Relaxed surfaces of Cl2Ba2PK (P63mc)

Miller indices refer to the conventional cell with roughly a = 4.6 Å, c = 22.2 Å. A slab's termination, or an adsorbate's site, needn't be the most stable one. Unless it was free, the lattice is the bulk crystal's, which may come from another functional.

A (10-10) slab (12 Ba, 12 Cl, 6 K and 6 P atoms), relaxed in r2SCAN+rVV10:
36
Lattice="4.5648 0 0 0 22.4225 0 0 0 31.613" pbc="T T F"
Cl 0 0.065 8.524
Ba 2.282 2.217 9.394
K 2.282 20.626 9.411
Cl 0 18.829 10.617
P 0 3.856 10.656
Ba 2.282 16.743 11.801
Ba 2.282 5.601 11.905
Cl 2.282 0.084 11.963
P 0 15.148 13.065
K 0 20.669 13.13
Ba 0 2.193 13.259
Cl 0 7.671 13.355
Cl 2.282 18.864 14.285
Ba 2.282 13.457 14.402
P 2.282 3.913 14.594
K 2.282 9.267 14.682
Cl 0 11.195 15.705
Ba 0 16.822 15.717
Ba 0 5.611 15.896
Cl 0 22.406 15.908
K 2.282 20.478 16.931
P 2.282 15.125 17.019
Ba 2.282 2.246 17.211
Cl 2.282 7.652 17.328
Cl 0 18.882 18.257
Ba 0 13.405 18.354
P 0 3.937 18.548
K 0 9.458 18.483
Cl 2.282 11.295 19.65
Ba 2.282 16.812 19.708
Ba 2.282 5.532 19.812
Cl 0 7.618 20.996
P 0 15.068 20.957
K 2.282 9.414 22.202
Ba 2.282 13.428 22.219
Cl 0 11.277 23.089

A (10-14) slab (16 Ba, 16 Cl, 8 K and 8 P atoms), relaxed in r2SCAN+rVV10 with the first 19 atoms held:
48
Lattice="4.5648 0 0 0 27.4375 0 0 0 29.6226" pbc="T T F"
P 0 13.858 12.122
K 2.282 20.651 12.075
Ba 2.282 11.693 12.208
Cl 0 18.497 12.169
K 0 6.173 13.152
P 2.282 26.818 13.199
Cl 0 3.259 14.322
Ba 2.282 23.893 14.361
Ba 0 0.018 15.261
Cl 2.282 6.887 15.268
Ba 0 13.736 15.261
K 0 18.373 15.306
Cl 2.282 20.606 15.268
Ba 0 9.414 15.438
P 2.282 11.58 15.353
Cl 2.282 16.219 15.399
K 2.282 3.894 16.383
P 0 24.539 16.43
Cl 2.282 0.981 17.553
Ba 2.282 0.599 8.047
P 2.282 16.102 8.922
Ba 0 18.096 8.863
K 0 22.739 8.931
Cl 2.282 25.011 8.889
Cl 2.282 11.35 9.043
Ba 0 13.845 8.993
Cl 2.282 20.651 8.952
P 0 1.396 9.748
K 2.282 8.384 10.118
Ba 0 26.048 11.229
Cl 2.282 5.516 11.269
Ba 2.282 2.375 11.842
Cl 0 22.867 12.043
Cl 0 9.133 12.056
Ba 2.282 15.986 12.053
Ba 0 21.514 17.801
Cl 0 18.388 18.284
Ba 2.282 25.254 18.45
Cl 0 4.596 18.469
Ba 2.282 11.473 18.487
Cl 0 13.975 18.545
K 2.282 16.319 18.502
Ba 2.282 7.229 18.567
P 0 9.225 18.56
K 0 1.695 19.462
P 2.282 22.475 19.904
Cl 0 26.3 20.635
Ba 0 23.308 21.592

A (10-12) slab (12 Ba, 12 Cl, 6 K and 6 P atoms), relaxed in r2SCAN+rVV10 with the first 14 atoms held:
36
Lattice="4.5648 0 0 0 23.7756 0 0 0 28.8447" pbc="T T F"
K 0 20.326 12.271
Cl 2.282 18.278 12.946
Ba 2.282 3.964 13.488
K 0 8 13.514
Ba 0 15.852 13.488
Ba 0 0.291 13.59
P 2.282 13.802 14.163
Ba 0 11.741 14.833
P 2.282 1.476 15.405
Cl 0 5.514 15.432
Cl 2.282 9.263 15.356
Cl 0 21.15 15.356
K 2.282 19.011 15.999
Cl 0 16.964 16.675
Cl 0 23.589 8.399
K 2.282 21.574 8.708
Cl 0 19.463 9.287
Ba 2.282 17.166 9.819
Ba 2.282 1.561 9.997
K 2.282 8.971 10.128
P 0 15.22 10.417
Ba 2.282 13.184 11.115
Cl 0 10.599 11.246
P 0 2.669 11.697
Cl 2.282 22.433 11.72
Cl 2.282 6.835 11.981
Ba 0 2.771 17.164
K 2.282 6.652 17.339
Ba 2.282 14.519 17.266
Ba 2.282 22.867 17.273
P 0 12.467 17.803
Ba 2.282 10.466 18.445
Cl 0 8.249 18.693
Cl 2.282 4.008 19.082
P 0 0.219 19.188
Ba 2.282 1.422 20.678

A (0001) slab (8 Ba, 8 Cl, 4 K and 4 P atoms), relaxed in r2SCAN+rVV10 with the first 14 atoms held:
24
Lattice="4.5648 0 0 0 7.9065 0 0 0 38.2225" pbc="T T F"
P 2.282 1.318 13.587
P 0 5.271 13.587
Ba 0 0 15.297
Ba 2.282 3.953 15.297
Cl 0 2.635 17.405
Cl 2.282 6.589 17.405
K 2.282 1.318 19.111
K 0 5.271 19.111
Cl 0 0 20.915
Cl 2.282 3.953 20.915
Ba 2.282 1.318 23.078
Ba 0 5.271 23.078
P 0 2.635 24.799
P 2.282 6.589 24.799
K 2.282 6.504 8.265
Cl 0 7.793 9.616
Cl 2.282 4.026 9.786
Ba 0 2.65 11.789
Ba 2.282 6.576 11.942
Ba 2.282 3.991 26.499
Ba 0 7.865 26.528
Cl 0 5.241 28.561
Cl 2.282 1.359 28.681
K 0 2.696 29.921

A (10-12) slab (12 Ba, 12 Cl, 6 K and 6 P atoms), relaxed in r2SCAN+rVV10 with the first 14 atoms held:
36
Lattice="4.5648 0 0 0 23.7756 0 0 0 28.7509" pbc="T T F"
P 2.282 13.802 12.2
Ba 0 11.741 12.871
P 2.282 1.476 13.443
Cl 2.282 9.263 13.394
Cl 0 21.15 13.394
Cl 0 5.514 13.47
K 2.282 19.011 14.037
Cl 0 16.964 14.713
Ba 0 2.65 15.254
K 2.282 6.685 15.28
Ba 2.282 14.537 15.254
Ba 2.282 22.752 15.356
P 0 12.487 15.929
Ba 2.282 10.426 16.599
Ba 2.282 1.226 8.095
P 0 2.408 9.543
Cl 2.282 22.326 9.78
Cl 2.282 6.756 10.145
K 0 20.185 10.42
Cl 2.282 18.159 11
Ba 2.282 3.964 11.27
K 0 7.921 11.571
Ba 0 15.747 11.624
Ba 0 0.193 11.727
Cl 2.282 19.904 16.849
Cl 0 7.995 17.085
P 0 0.28 17.282
Cl 2.282 4.048 17.356
K 0 17.988 17.654
Cl 2.282 15.744 18.297
Ba 2.282 1.24 18.86
K 0 5.571 18.906
Ba 0 13.297 18.958
P 2.282 11.199 19.615
Ba 0 9.278 20.275
Cl 2.282 6.862 20.447

A (10-10) slab (20 Ba, 20 Cl, 10 K and 10 P atoms), relaxed in r2SCAN+rVV10 with the first 20 atoms held:
60
Lattice="4.5648 0 0 0 22.4225 0 0 0 39.5194" pbc="T T F"
Ba 2.282 2.167 17.124
Cl 2.282 7.705 17.124
P 2.282 15.099 17.124
K 2.282 20.623 17.124
P 0 3.888 18.442
K 0 9.412 18.442
Ba 0 13.379 18.442
Cl 0 18.917 18.442
Cl 2.282 0.004 19.76
Ba 2.282 5.597 19.76
Cl 2.282 11.216 19.76
Ba 2.282 16.809 19.76
Ba 0 2.167 21.077
Cl 0 7.705 21.077
P 0 15.099 21.077
K 0 20.623 21.077
P 2.282 3.888 22.395
K 2.282 9.412 22.395
Ba 2.282 13.379 22.395
Cl 2.282 18.917 22.395
Cl 0 22.4 8.496
Ba 2.282 2.149 9.33
K 2.282 20.574 9.432
P 0 3.809 10.556
Cl 0 18.804 10.69
Ba 2.282 5.566 11.797
Cl 2.282 0.031 11.948
Ba 2.282 16.78 11.918
Ba 0 2.171 13.181
Cl 0 7.67 13.239
P 0 15.181 13.18
K 0 20.652 13.2
Cl 2.282 18.873 14.444
P 2.282 3.9 14.491
K 2.282 9.298 14.535
Ba 2.282 13.465 14.48
Cl 0 11.217 15.718
Ba 0 5.594 15.78
Ba 0 16.835 15.821
Cl 0 22.4 15.853
Ba 0 5.624 23.699
Cl 0 11.189 23.667
Ba 0 16.806 23.74
Cl 0 0.006 23.801
Ba 2.282 2.254 25.039
P 2.282 15.111 25.028
K 2.282 20.509 24.985
Cl 2.282 7.662 25.076
P 0 3.969 26.34
K 0 9.441 26.32
Ba 0 13.382 26.339
Cl 0 18.882 26.28
Ba 2.282 5.569 27.601
Cl 2.282 11.242 27.572
Ba 2.282 16.778 27.723
Cl 0 7.593 28.829
P 0 15.02 28.964
K 2.282 9.363 30.088
Ba 2.282 13.361 30.19
Cl 0 11.189 31.023
